Relaxed structures: P-421c Pd4Se(001) on F-43m SiC(110)

3 cells of Pd4Se(001) on 6 of SiC(110), with [010] along [1-1-2]; the film is strained by +1.4% and −4.4% in the plane and +2.7% along its normal. The learned potential PET-MAD placed the film on the substrate, for up to three pairs of terminations. DFT then relaxed up to 6 Å on each side of the interface, with the rest of the substrate held and the rest of the film rigid, and the same atoms of each slab alone.

The interface (72 C, 60 Pd, 15 Se and 72 Si atoms), relaxed in r2SCAN+rVV10:
219
Lattice="3.0762 4.3503 0 -12.3046 8.7007 0 0 0 46.08" pbc="T T F"
C -0.002 1.129 7.028
C -6.155 5.48 7.028
C -3.079 5.479 7.028
C -0.002 5.479 7.028
C -9.231 9.83 7.028
C -6.155 9.83 7.028
Si -1.542 1.952 7.265
Si -7.694 6.303 7.265
Si -4.618 6.303 7.265
Si -1.542 6.303 7.265
Si -10.77 10.653 7.265
Si -7.694 10.653 7.265
Si -0.001 0.003 8.497
C -4.616 3.291 8.535
C -1.54 3.291 8.535
C 1.536 3.291 8.535
Si -6.154 4.353 8.497
Si -3.077 4.353 8.497
Si -0.001 4.353 8.497
C -10.768 7.641 8.535
C -7.692 7.641 8.535
C -4.616 7.641 8.535
Si -9.23 8.703 8.497
Si -6.154 8.703 8.497
C -0.002 1.085 10.079
Si -1.539 2.173 10.105
Si 1.537 2.173 10.105
C -6.154 5.435 10.079
C -3.078 5.435 10.079
C -0.002 5.435 10.079
Si -7.692 6.523 10.105
Si -4.616 6.523 10.105
Si -1.539 6.523 10.105
C -9.23 9.785 10.079
C -6.154 9.785 10.079
Si -7.692 10.873 10.105
Si -0.001 0.003 11.62
C -4.616 3.267 11.624
C -1.54 3.267 11.624
C 1.536 3.267 11.624
Si -6.153 4.353 11.62
Si -3.077 4.353 11.62
Si -0.001 4.353 11.62
C -10.768 7.617 11.624
C -7.692 7.617 11.624
C -4.616 7.617 11.624
Si -9.229 8.703 11.62
Si -6.153 8.703 11.62
C 0 1.088 13.158
Si -1.538 2.175 13.158
Si 1.538 2.175 13.158
C -6.152 5.438 13.158
C -3.076 5.438 13.158
C 0 5.438 13.158
Si -7.69 6.526 13.158
Si -4.614 6.526 13.158
Si -1.538 6.526 13.158
C -9.229 9.788 13.158
C -6.152 9.788 13.158
Si -7.69 10.876 13.158
Si 0 0 14.697
C -4.614 3.263 14.697
C -1.538 3.263 14.697
C 1.538 3.263 14.697
Si -6.152 4.35 14.697
Si -3.076 4.35 14.697
Si 0 4.35 14.697
C -10.767 7.613 14.697
C -7.69 7.613 14.697
C -4.614 7.613 14.697
Si -9.229 8.701 14.697
Si -6.152 8.701 14.697
C 0 1.088 16.235
Si -1.538 2.175 16.235
Si 1.538 2.175 16.235
C -6.152 5.438 16.235
C -3.076 5.438 16.235
C 0 5.438 16.235
Si -7.69 6.526 16.235
Si -4.614 6.526 16.235
Si -1.538 6.526 16.235
C -9.229 9.788 16.235
C -6.152 9.788 16.235
Si -7.69 10.876 16.235
Si 0 0 17.773
C -4.614 3.263 17.773
C -1.538 3.263 17.773
C 1.538 3.263 17.773
Si -6.152 4.35 17.773
Si -3.076 4.35 17.773
Si 0 4.35 17.773
C -10.767 7.613 17.773
C -7.69 7.613 17.773
C -4.614 7.613 17.773
Si -9.229 8.701 17.773
Si -6.152 8.701 17.773
C -0.005 1.085 19.318
Si -1.539 2.176 19.313
Si 1.534 2.172 19.312
C -6.155 5.44 19.308
C -3.079 5.439 19.314
C -0.002 5.442 19.306
Si -7.696 6.523 19.313
Si -4.618 6.527 19.307
Si -1.542 6.528 19.315
C -9.234 9.785 19.313
C -6.16 9.79 19.309
Si -7.699 10.876 19.317
Si -0.003 4.348 20.832
C -4.622 7.619 20.835
Si -9.24 8.688 20.849
Si -6.17 8.696 20.842
Si -3.085 8.7 20.843
C -4.619 3.268 20.859
C -1.54 3.268 20.851
C 1.529 3.257 20.851
Si -3.078 4.349 20.854
Si 3.062 4.346 20.866
C -7.702 7.606 20.856
C -7.706 11.963 20.862
C -0.022 1.097 22.405
Si -1.53 2.189 22.405
C -6.157 5.465 22.368
C -3.078 5.457 22.387
C -0.001 5.469 22.354
Si -7.706 6.513 22.406
Si -4.615 6.515 22.367
Si -1.544 6.52 22.404
C -9.248 9.784 22.382
C -6.189 9.805 22.374
Si -10.776 10.854 22.393
Si -7.719 10.876 22.415
Si 0.052 4.335 23.819
C -4.612 7.676 23.772
C -4.613 3.318 23.867
C -1.544 3.329 23.895
C 1.542 3.268 23.879
Si -3.083 4.348 23.902
C -7.719 7.607 23.919
C -10.815 7.669 23.913
Si -9.237 8.664 23.915
Si -6.151 8.657 23.871
Si -3.076 8.694 23.863
Si -0.027 0.034 24.002
Pd -2.027 1.768 25.348
Pd -8.564 10.541 25.342
Pd -8.522 6.078 25.38
Pd 0.938 1.915 25.454
Pd -4.476 7.501 25.802
Pd -1.431 7.224 25.89
Pd -0.745 4.004 25.97
Pd -3.12 5.195 26.047
Pd -5.975 5.406 25.969
Pd -7.122 8.295 26.115
Pd -10.072 8.348 26.226
Pd 2.562 3.979 26.553
Se -7.097 10.442 27.386
Se 0.69 5.219 27.596
Se -3.413 8.128 27.825
Pd -9.538 10.285 28.133
Pd -0.115 1.887 28.158
Pd -4.359 4.739 28.448
Pd -5.644 7.226 28.398
Pd -1.446 4.367 28.544
Pd -8.545 7.657 28.483
Pd -11.246 8.069 29.271
Pd -3.054 2.276 29.456
Pd 1.397 3.907 29.562
Pd -7.282 5.191 29.585
Pd -2.707 6.776 29.642
Pd -6.908 9.733 29.648
Se -11.125 10.253 30.295
Se -2.952 4.485 30.471
Se -7.05 7.437 30.452
Pd -1.1 1.734 31.31
Pd -0.708 4.535 31.309
Pd -5.202 4.634 31.31
Pd -4.81 7.435 31.309
Pd -9.303 7.535 31.31
Pd -8.912 10.336 31.309
Pd -3.244 3.05 32.426
Pd 1.431 3.215 32.425
Pd -7.346 5.95 32.426
Pd -2.671 6.115 32.425
Pd -11.447 8.85 32.426
Pd -6.772 9.016 32.425
Se 0.632 5.309 33.337
Se -3.469 8.209 33.337
Se -7.571 11.11 33.337
Pd -0.351 1.881 34.225
Pd -1.458 4.387 34.227
Pd -4.453 4.781 34.225
Pd -5.56 7.287 34.227
Pd -8.555 7.681 34.225
Pd -9.661 10.187 34.227
Pd -3.118 2.295 35.302
Pd 1.313 3.974 35.298
Pd -7.22 5.195 35.302
Pd -2.789 6.874 35.298
Pd -11.321 8.095 35.302
Pd -6.89 9.775 35.298
Se 1.147 1.685 36.208
Se -2.955 4.585 36.208
Se -7.056 7.485 36.208
Pd -1.07 1.741 37.177
Pd -0.733 4.523 37.174
Pd -5.171 4.641 37.177
Pd -4.835 7.423 37.174
Pd -9.273 7.542 37.177
Pd -8.936 10.324 37.174
Pd -3.275 2.991 38.104
Pd 1.474 3.277 38.1
Pd -7.377 5.891 38.104
Pd -2.627 6.178 38.1
Pd -11.478 8.792 38.104
Pd -6.729 9.078 38.1
Se 0.632 5.305 39.105
Se -3.47 8.205 39.105
Se -7.571 11.105 39.105

The strained slab of P-421c Pd4Se(001) alone (60 Pd and 15 Se atoms), relaxed in r2SCAN+rVV10:
75
Lattice="3.0762 4.3503 0 -12.3046 8.7007 0 0 0 26.88" pbc="T T F"
Pd -1.096 1.813 6.699
Pd -0.995 4.528 6.701
Pd -5.193 4.718 6.7
Pd -5.091 7.433 6.698
Pd -9.299 7.613 6.7
Pd -9.196 10.328 6.7
Pd -3.312 3.154 7.686
Pd 1.222 3.186 7.683
Pd -7.41 6.058 7.683
Pd -2.878 6.09 7.686
Pd -11.514 8.955 7.684
Pd -6.98 8.988 7.684
Se 0.494 5.345 8.411
Se -3.606 8.249 8.411
Se -7.709 11.146 8.412
Pd -0.498 1.912 9.47
Pd -1.589 4.429 9.47
Pd -4.599 4.814 9.471
Pd -5.689 7.331 9.47
Pd -8.701 7.713 9.47
Pd -9.793 10.23 9.47
Pd -3.254 2.322 10.537
Pd 1.168 4.019 10.536
Pd -7.355 5.223 10.536
Pd -2.933 6.92 10.537
Pd -11.457 8.123 10.536
Pd -7.035 9.82 10.536
Se 1.007 1.72 11.439
Se -3.094 4.621 11.439
Se -7.196 7.521 11.438
Pd -1.239 1.77 12.331
Pd -0.847 4.572 12.33
Pd -5.34 4.671 12.331
Pd -4.949 7.472 12.33
Pd -9.442 7.571 12.331
Pd -9.05 10.372 12.33
Pd -3.383 3.086 13.447
Pd 1.292 3.251 13.446
Pd -7.484 5.987 13.447
Pd -2.809 6.152 13.446
Pd -11.586 8.887 13.447
Pd -6.911 9.052 13.446
Se 0.494 5.345 14.358
Se -3.608 8.246 14.358
Se -7.71 11.146 14.358
Pd -0.49 1.917 15.245
Pd -1.597 4.423 15.248
Pd -4.592 4.817 15.245
Pd -5.698 7.324 15.248
Pd -8.693 7.717 15.245
Pd -9.8 10.224 15.248
Pd -3.257 2.331 16.323
Pd 1.174 4.011 16.319
Pd -7.358 5.232 16.323
Pd -2.927 6.911 16.319
Pd -11.46 8.132 16.323
Pd -7.029 9.811 16.319
Se 1.008 1.721 17.229
Se -3.093 4.622 17.229
Se -7.195 7.522 17.229
Pd -1.208 1.778 18.198
Pd -0.872 4.56 18.195
Pd -5.31 4.678 18.198
Pd -4.973 7.46 18.195
Pd -9.411 7.578 18.198
Pd -9.075 10.36 18.195
Pd -3.414 3.028 19.125
Pd 1.336 3.314 19.121
Pd -7.515 5.928 19.125
Pd -2.766 6.214 19.121
Pd -11.617 8.828 19.125
Pd -6.867 9.114 19.121
Se 0.493 5.341 20.126
Se -3.608 8.241 20.126
Se -7.71 11.142 20.126

The interface (72 C, 60 Pd, 15 Se and 72 Si atoms), relaxed in r2SCAN+rVV10:
219
Lattice="3.0762 4.3503 0 -12.3046 8.7007 0 0 0 44.8" pbc="T T F"
C -0.002 1.129 6.524
C -6.155 5.48 6.524
C -3.079 5.479 6.524
C -0.002 5.479 6.524
C -9.231 9.83 6.524
C -6.155 9.83 6.524
Si -1.542 1.952 6.761
Si -7.694 6.303 6.761
Si -4.618 6.303 6.761
Si -1.542 6.303 6.761
Si -10.77 10.653 6.761
Si -7.694 10.653 6.761
Si -0.001 0.003 7.993
C -4.616 3.291 8.03
C -1.54 3.291 8.03
C 1.536 3.291 8.03
Si -6.154 4.353 7.993
Si -3.077 4.353 7.993
Si -0.001 4.353 7.993
C -10.768 7.641 8.03
C -7.692 7.641 8.03
C -4.616 7.641 8.03
Si -9.23 8.703 7.993
Si -6.154 8.703 7.993
C -0.002 1.085 9.575
Si -1.539 2.173 9.601
Si 1.537 2.173 9.601
C -6.154 5.435 9.575
C -3.078 5.435 9.575
C -0.002 5.435 9.575
Si -7.692 6.523 9.601
Si -4.616 6.523 9.601
Si -1.539 6.523 9.601
C -9.23 9.785 9.575
C -6.154 9.785 9.575
Si -7.692 10.873 9.601
Si -0.001 0.003 11.115
C -4.616 3.267 11.119
C -1.54 3.267 11.119
C 1.536 3.267 11.119
Si -6.153 4.353 11.115
Si -3.077 4.353 11.115
Si -0.001 4.353 11.115
C -10.768 7.617 11.119
C -7.692 7.617 11.119
C -4.616 7.617 11.119
Si -9.229 8.703 11.115
Si -6.153 8.703 11.115
C 0 1.088 12.654
Si -1.538 2.175 12.654
Si 1.538 2.175 12.654
C -6.152 5.438 12.654
C -3.076 5.438 12.654
C 0 5.438 12.654
Si -7.69 6.526 12.654
Si -4.614 6.526 12.654
Si -1.538 6.526 12.654
C -9.229 9.788 12.654
C -6.152 9.788 12.654
Si -7.69 10.876 12.654
Si 0 0 14.192
C -4.614 3.263 14.192
C -1.538 3.263 14.192
C 1.538 3.263 14.192
Si -6.152 4.35 14.192
Si -3.076 4.35 14.192
Si 0 4.35 14.192
C -10.767 7.613 14.192
C -7.69 7.613 14.192
C -4.614 7.613 14.192
Si -9.229 8.701 14.192
Si -6.152 8.701 14.192
C 0 1.088 15.73
Si -1.538 2.175 15.73
Si 1.538 2.175 15.73
C -6.152 5.438 15.73
C -3.076 5.438 15.73
C 0 5.438 15.73
Si -7.69 6.526 15.73
Si -4.614 6.526 15.73
Si -1.538 6.526 15.73
C -9.229 9.788 15.73
C -6.152 9.788 15.73
Si -7.69 10.876 15.73
Si 0 0 17.268
C -4.614 3.263 17.268
C -1.538 3.263 17.268
C 1.538 3.263 17.268
Si -6.152 4.35 17.268
Si -3.076 4.35 17.268
Si 0 4.35 17.268
C -10.767 7.613 17.268
C -7.69 7.613 17.268
C -4.614 7.613 17.268
Si -9.229 8.701 17.268
Si -6.152 8.701 17.268
C -0.01 1.081 18.83
Si -1.543 2.174 18.83
Si 1.53 2.173 18.82
C -6.144 5.445 18.791
C -3.07 5.432 18.815
C -0.001 5.425 18.831
Si -7.687 6.528 18.787
Si -4.605 6.526 18.802
Si -1.533 6.522 18.815
C -9.237 9.791 18.802
C -6.151 9.803 18.778
Si -7.699 10.876 18.796
Si -6.14 4.362 20.322
C -7.684 7.637 20.292
C -4.604 7.637 20.318
Si -9.233 8.689 20.331
Si -6.141 8.709 20.291
C -7.701 11.956 20.328
C -1.543 3.239 20.399
C 1.527 3.233 20.39
C -4.611 3.261 20.352
Si -3.078 4.348 20.364
Si -0.011 4.33 20.384
Si -9.239 13.026 20.37
C -6.155 5.51 21.813
Si -7.681 6.563 21.82
C -6.121 9.831 21.785
C -0.022 5.448 21.948
C -3.12 5.494 21.893
Si -1.571 6.549 21.926
Si -4.632 6.603 21.887
C -9.205 9.733 21.888
Si -10.752 10.798 21.938
Si -7.678 10.844 21.852
C 0.005 1.038 21.965
Si -1.548 2.129 21.979
C -1.597 3.334 23.349
C -7.612 7.623 23.335
Si -6.197 8.771 23.297
C 1.575 3.194 23.436
C -4.731 3.387 23.365
Si -0.021 4.217 23.355
Si -3.128 4.337 23.363
Si -6.211 4.474 23.367
C -4.653 7.733 23.409
C -7.613 11.854 23.402
Si -9.167 12.846 23.389
Si -9.182 8.634 23.493
Pd -6.157 6.54 24.763
Pd -2.975 6.837 24.945
Pd -7.31 10.238 24.866
Pd -9.934 10.326 25.008
Pd -1.812 4.197 25.326
Pd 0.969 3.996 25.454
Se 0.237 0.602 25.704
Se -8.211 6.198 25.925
Se -4.072 3.273 26.145
Pd -8.806 8.503 26.691
Pd -4.691 5.546 26.786
Pd -4.159 8.529 26.901
Pd -0.767 2.385 27.023
Pd -8.245 11.676 27.011
Pd -0.173 5.622 27.14
Pd -6.801 7.004 27.88
Pd -6.403 9.813 27.933
Pd -10.804 9.939 27.997
Pd 1.816 3.999 28.102
Pd -2.697 4.105 28.094
Pd -2.328 6.931 28.113
Se -4.62 7.009 28.899
Se -8.608 9.915 28.901
Se -0.431 4.008 28.959
Pd -8.772 7.605 29.748
Pd -4.744 4.747 29.832
Pd -4.404 9.275 29.82
Pd -0.582 1.758 29.854
Pd -0.256 6.342 29.9
Pd -8.431 12.154 29.879
Pd 1.06 3.886 30.935
Pd -1.944 4.283 30.934
Pd -3.041 6.787 30.935
Pd -6.045 7.183 30.934
Pd -7.143 9.687 30.935
Pd -10.147 10.083 30.934
Se 0.069 0.462 31.838
Se -4.033 3.362 31.838
Se -8.135 6.262 31.838
Pd -0.724 2.563 32.738
Pd -4.825 5.464 32.738
Pd -0.158 5.611 32.739
Pd -8.927 8.364 32.738
Pd -4.26 8.511 32.739
Pd -8.361 11.411 32.739
Pd 1.806 4.042 33.825
Pd -2.683 4.142 33.824
Pd -2.295 6.942 33.825
Pd -6.785 7.042 33.824
Pd -6.397 9.842 33.825
Pd -10.886 9.942 33.824
Se -0.44 4.086 34.766
Se -4.542 6.986 34.766
Se -8.643 9.886 34.766
Pd -0.594 1.821 35.641
Pd -4.696 4.721 35.641
Pd -0.275 6.356 35.629
Pd -8.797 7.622 35.641
Pd -4.377 9.256 35.629
Pd -8.478 12.156 35.629
Pd 1.198 3.905 36.676
Pd -2.064 4.27 36.688
Pd -2.903 6.805 36.676
Pd -6.165 7.17 36.688
Pd -7.005 9.705 36.676
Pd -10.267 10.07 36.688
Se 0.071 0.472 37.84
Se -4.031 3.372 37.84
Se -8.133 6.272 37.84
Pd -0.736 2.674 38.311
Pd -0.101 5.535 38.293
Pd -4.837 5.574 38.311
Pd -4.203 8.435 38.293
Pd -8.939 8.475 38.311
Pd -8.305 11.335 38.293

The strained slab of P-421c Pd4Se(001) alone (60 Pd and 15 Se atoms), relaxed in r2SCAN+rVV10:
75
Lattice="3.0762 4.3503 0 -12.3046 8.7007 0 0 0 26.88" pbc="T T F"
Se -8.289 5.877 6.843
Se -0.072 0.085 6.86
Se -4.171 2.964 6.851
Pd -1.817 3.547 7.191
Pd -5.93 6.44 7.19
Pd -10.014 9.336 7.205
Pd 1.029 3.11 7.507
Pd -3.082 6.011 7.509
Pd -7.186 8.912 7.509
Pd -0.372 5.518 8.398
Pd -4.479 8.419 8.374
Pd -8.572 11.327 8.393
Pd -0.802 1.517 8.629
Pd -4.907 4.401 8.616
Pd -8.999 7.294 8.632
Pd -2.636 3.57 9.742
Pd -6.73 6.442 9.744
Pd -10.837 9.375 9.751
Pd 1.803 3.55 10.035
Pd -2.302 6.445 10.037
Pd -6.401 9.324 10.038
Se -0.455 4.107 10.521
Se -4.557 7.019 10.51
Se -8.654 9.912 10.515
Pd -0.539 1.772 11.461
Pd -4.639 4.678 11.452
Pd -8.736 7.574 11.454
Pd -0.187 6.233 11.726
Pd -4.287 9.129 11.736
Pd -8.387 12.03 11.728
Pd 1.044 3.858 12.669
Pd -1.96 4.255 12.669
Pd -3.057 6.758 12.669
Pd -6.061 7.155 12.669
Pd -7.159 9.659 12.669
Pd -10.163 10.055 12.669
Se 0.053 0.434 13.572
Se -4.049 3.334 13.572
Se -8.151 6.234 13.572
Pd -0.74 2.535 14.472
Pd -4.841 5.435 14.472
Pd -0.174 5.582 14.474
Pd -8.943 8.336 14.472
Pd -4.276 8.482 14.474
Pd -8.377 11.383 14.474
Pd 1.79 4.014 15.559
Pd -2.7 4.113 15.559
Pd -2.311 6.914 15.559
Pd -6.801 7.014 15.559
Pd -6.413 9.814 15.559
Pd -10.902 9.914 15.559
Se -0.456 4.058 16.5
Se -4.557 6.958 16.5
Se -8.659 9.858 16.5
Pd -0.61 1.793 17.376
Pd -4.712 4.693 17.376
Pd -0.291 6.327 17.364
Pd -8.813 7.593 17.376
Pd -4.393 9.228 17.364
Pd -8.494 12.128 17.364
Pd 1.182 3.876 18.411
Pd -2.08 4.242 18.422
Pd -2.919 6.777 18.411
Pd -6.181 7.142 18.422
Pd -7.021 9.677 18.411
Pd -10.283 10.042 18.422
Se 0.054 0.443 19.575
Se -4.047 3.344 19.575
Se -8.149 6.244 19.575
Pd -0.752 2.646 20.045
Pd -4.853 5.546 20.045
Pd -0.117 5.507 20.028
Pd -8.955 8.446 20.045
Pd -4.219 8.407 20.028
Pd -8.32 11.307 20.028

The interface (72 C, 60 Pd, 15 Se and 72 Si atoms), relaxed in r2SCAN+rVV10:
219
Lattice="3.0762 4.3503 0 -12.3046 8.7007 0 0 0 44.8" pbc="T T F"
C -0.002 1.129 6.613
C -6.155 5.48 6.613
C -3.079 5.479 6.613
C -0.002 5.479 6.613
C -9.231 9.83 6.613
C -6.155 9.83 6.613
Si -1.542 1.952 6.851
Si -7.694 6.303 6.851
Si -4.618 6.303 6.851
Si -1.542 6.303 6.851
Si -10.77 10.653 6.851
Si -7.694 10.653 6.851
Si -0.001 0.003 8.082
C -4.616 3.291 8.12
C -1.54 3.291 8.12
C 1.536 3.291 8.12
Si -6.154 4.353 8.082
Si -3.077 4.353 8.082
Si -0.001 4.353 8.082
C -10.768 7.641 8.12
C -7.692 7.641 8.12
C -4.616 7.641 8.12
Si -9.23 8.703 8.082
Si -6.154 8.703 8.082
C -0.002 1.085 9.664
Si -1.539 2.173 9.691
Si 1.537 2.173 9.691
C -6.154 5.435 9.664
C -3.078 5.435 9.664
C -0.002 5.435 9.664
Si -7.692 6.523 9.691
Si -4.616 6.523 9.691
Si -1.539 6.523 9.691
C -9.23 9.785 9.664
C -6.154 9.785 9.664
Si -7.692 10.873 9.691
Si -0.001 0.003 11.205
C -4.616 3.267 11.209
C -1.54 3.267 11.209
C 1.536 3.267 11.209
Si -6.153 4.353 11.205
Si -3.077 4.353 11.205
Si -0.001 4.353 11.205
C -10.768 7.617 11.209
C -7.692 7.617 11.209
C -4.616 7.617 11.209
Si -9.229 8.703 11.205
Si -6.153 8.703 11.205
C 0 1.088 12.744
Si -1.538 2.175 12.744
Si 1.538 2.175 12.744
C -6.152 5.438 12.744
C -3.076 5.438 12.744
C 0 5.438 12.744
Si -7.69 6.526 12.744
Si -4.614 6.526 12.744
Si -1.538 6.526 12.744
C -9.229 9.788 12.744
C -6.152 9.788 12.744
Si -7.69 10.876 12.744
Si 0 0 14.282
C -4.614 3.263 14.282
C -1.538 3.263 14.282
C 1.538 3.263 14.282
Si -6.152 4.35 14.282
Si -3.076 4.35 14.282
Si 0 4.35 14.282
C -10.767 7.613 14.282
C -7.69 7.613 14.282
C -4.614 7.613 14.282
Si -9.229 8.701 14.282
Si -6.152 8.701 14.282
C 0 1.088 15.82
Si -1.538 2.175 15.82
Si 1.538 2.175 15.82
C -6.152 5.438 15.82
C -3.076 5.438 15.82
C 0 5.438 15.82
Si -7.69 6.526 15.82
Si -4.614 6.526 15.82
Si -1.538 6.526 15.82
C -9.229 9.788 15.82
C -6.152 9.788 15.82
Si -7.69 10.876 15.82
Si 0 0 17.358
C -4.614 3.263 17.358
C -1.538 3.263 17.358
C 1.538 3.263 17.358
Si -6.152 4.35 17.358
Si -3.076 4.35 17.358
Si 0 4.35 17.358
C -10.767 7.613 17.358
C -7.69 7.613 17.358
C -4.614 7.613 17.358
Si -9.229 8.701 17.358
Si -6.152 8.701 17.358
C -0.006 1.088 18.896
Si -1.547 2.169 18.891
Si 1.533 2.174 18.893
C -6.154 5.438 18.902
C -3.08 5.438 18.897
C -0.011 5.434 18.902
Si -7.69 6.53 18.908
Si -4.618 6.527 18.899
Si -1.544 6.527 18.903
C -9.23 9.791 18.887
C -6.153 9.792 18.9
Si -7.692 10.876 18.887
C -1.555 3.249 20.433
C 1.522 3.264 20.423
Si -3.085 4.345 20.43
Si -0.014 4.333 20.44
Si 3.063 4.344 20.43
C -10.772 7.624 20.414
C -4.62 7.612 20.438
C -1.543 7.61 20.449
Si -9.232 8.705 20.422
Si -6.151 8.705 20.442
Si -3.085 8.701 20.443
C -7.691 7.622 20.452
Si -1.56 2.121 21.941
C -9.257 9.832 21.925
Si -7.704 10.873 21.928
C -0.013 1.088 21.971
Si 1.508 2.192 21.978
C -0.014 5.396 22
C -6.163 5.454 21.99
C -3.075 5.453 21.96
Si -4.626 6.51 21.983
Si -1.526 6.515 22.009
Si -7.71 6.556 22.031
C -6.16 9.83 21.973
C -1.576 3.243 23.428
Si -3.079 4.344 23.443
C -10.79 7.667 23.4
C -4.636 7.657 23.414
Si -3.081 8.601 23.429
C -4.6 3.263 23.524
C 1.522 3.258 23.501
Si 3.032 4.34 23.499
C -7.761 7.773 23.462
Si -6.159 8.68 23.456
Si -9.3 8.782 23.472
Si -0.037 4.295 23.588
Pd -10.24 10.425 25.023
Pd -1.098 6.003 25.06
Se -1.82 2.321 25.189
Se -7.843 11.104 25.187
Se -6.472 5.306 25.508
Pd -4.582 7.239 25.475
Pd -3.604 4.749 25.621
Pd -7.725 7.536 25.565
Pd -5.961 9.581 25.604
Pd -0.303 0.596 25.742
Pd 0.213 3.838 26.204
Pd -10.409 8.331 26.924
Se -2.734 6.366 27.34
Pd -8.121 9.761 27.327
Pd -2.376 3.126 27.367
Pd -5.229 5.739 27.608
Se 1.142 1.956 27.703
Se -6.972 7.712 27.982
Pd -0.819 5.257 28.368
Pd -4.615 8.518 28.379
Pd -1.013 1.069 28.608
Pd -9.038 6.608 28.741
Pd -9.204 11.664 28.827
Pd -4.698 3.535 28.926
Pd -3.52 5.984 29.738
Pd -10.504 9.23 29.736
Pd 0.482 3.219 29.805
Pd -7.774 9.008 29.94
Pd -2.174 3.437 29.957
Pd -6.353 6.332 29.976
Se 0.639 5.503 30.71
Se -3.462 8.403 30.71
Se -7.564 11.304 30.71
Pd -0.191 1.106 31.61
Pd -4.293 4.006 31.61
Pd -1.609 5.556 31.612
Pd -8.395 6.907 31.61
Pd -5.71 8.456 31.612
Pd -9.812 11.356 31.612
Pd -2.154 2.686 32.727
Pd 0.349 3.971 32.727
Pd -6.255 5.587 32.727
Pd -3.752 6.872 32.727
Pd -10.357 8.487 32.727
Pd -7.854 9.772 32.727
Se 1.15 1.879 33.616
Se -2.952 4.779 33.616
Se -7.053 7.679 33.616
Pd -0.955 0.964 34.519
Pd -5.056 3.864 34.519
Pd -0.849 5.699 34.517
Pd -9.158 6.764 34.519
Pd -4.95 8.599 34.517
Pd -9.052 11.499 34.517
Pd 0.48 3.224 35.575
Pd -2.282 3.441 35.578
Pd -3.621 6.125 35.575
Pd -6.384 6.341 35.578
Pd -7.723 9.025 35.575
Pd -10.485 9.242 35.578
Se 0.636 5.505 36.589
Se -3.466 8.406 36.589
Se -7.567 11.306 36.589
Pd -0.178 1.18 37.41
Pd -4.279 4.08 37.41
Pd -1.627 5.491 37.411
Pd -8.381 6.981 37.41
Pd -5.729 8.391 37.411
Pd -9.83 11.292 37.411
Pd -2.166 2.852 38.301
Pd 0.356 3.814 38.304
Pd -6.267 5.753 38.301
Pd -3.745 6.714 38.304
Pd -10.369 8.653 38.301
Pd -7.847 9.614 38.304

The strained slab of P-421c Pd4Se(001) alone (60 Pd and 15 Se atoms), relaxed in r2SCAN+rVV10:
75
Lattice="3.0762 4.3503 0 -12.3046 8.7007 0 0 0 26.88" pbc="T T F"
Se 0.49 5.465 6.807
Se -3.611 8.362 6.808
Se -7.717 11.275 6.81
Pd -0.342 1.01 7.747
Pd -4.441 3.919 7.744
Pd -1.756 5.562 7.745
Pd -8.545 6.819 7.744
Pd -5.857 8.461 7.744
Pd -9.965 11.353 7.742
Pd -2.278 2.627 8.727
Pd 0.184 3.954 8.729
Pd -6.383 5.527 8.727
Pd -3.918 6.853 8.729
Pd -10.481 8.427 8.734
Pd -8.017 9.756 8.728
Se 0.999 1.84 9.629
Se -3.1 4.739 9.628
Se -7.203 7.64 9.628
Pd -1.096 0.912 10.558
Pd -5.196 3.813 10.557
Pd -1.005 5.669 10.556
Pd -9.296 6.711 10.559
Pd -5.107 8.568 10.556
Pd -9.21 11.469 10.555
Pd 0.308 3.176 11.637
Pd -2.411 3.406 11.639
Pd -3.793 6.076 11.636
Pd -6.512 6.306 11.639
Pd -7.895 8.976 11.636
Pd -10.614 9.206 11.639
Se 0.486 5.465 12.533
Se -3.616 8.365 12.533
Se -7.717 11.265 12.533
Pd -0.345 1.068 13.433
Pd -4.446 3.968 13.433
Pd -1.762 5.518 13.434
Pd -8.548 6.869 13.433
Pd -5.864 8.418 13.434
Pd -9.965 11.318 13.434
Pd -2.307 2.648 14.549
Pd 0.196 3.933 14.549
Pd -6.408 5.548 14.549
Pd -3.906 6.833 14.549
Pd -10.51 8.449 14.549
Pd -8.007 9.734 14.549
Se 0.997 1.841 15.438
Se -3.105 4.741 15.438
Se -7.207 7.641 15.438
Pd -1.108 0.926 16.341
Pd -5.21 3.826 16.341
Pd -1.002 5.66 16.34
Pd -9.311 6.726 16.341
Pd -5.104 8.561 16.34
Pd -9.205 11.461 16.34
Pd 0.327 3.186 17.397
Pd -2.436 3.403 17.401
Pd -3.775 6.087 17.397
Pd -6.537 6.303 17.401
Pd -7.876 8.987 17.397
Pd -10.639 9.204 17.401
Se 0.482 5.467 18.411
Se -3.619 8.368 18.411
Se -7.721 11.268 18.411
Pd -0.331 1.142 19.233
Pd -4.433 4.042 19.233
Pd -1.78 5.453 19.233
Pd -8.534 6.943 19.233
Pd -5.882 8.353 19.233
Pd -9.983 11.253 19.233
Pd -2.319 2.814 20.124
Pd 0.203 3.776 20.126
Pd -6.42 5.715 20.124
Pd -3.899 6.676 20.126
Pd -10.522 8.615 20.124
Pd -8 9.576 20.126
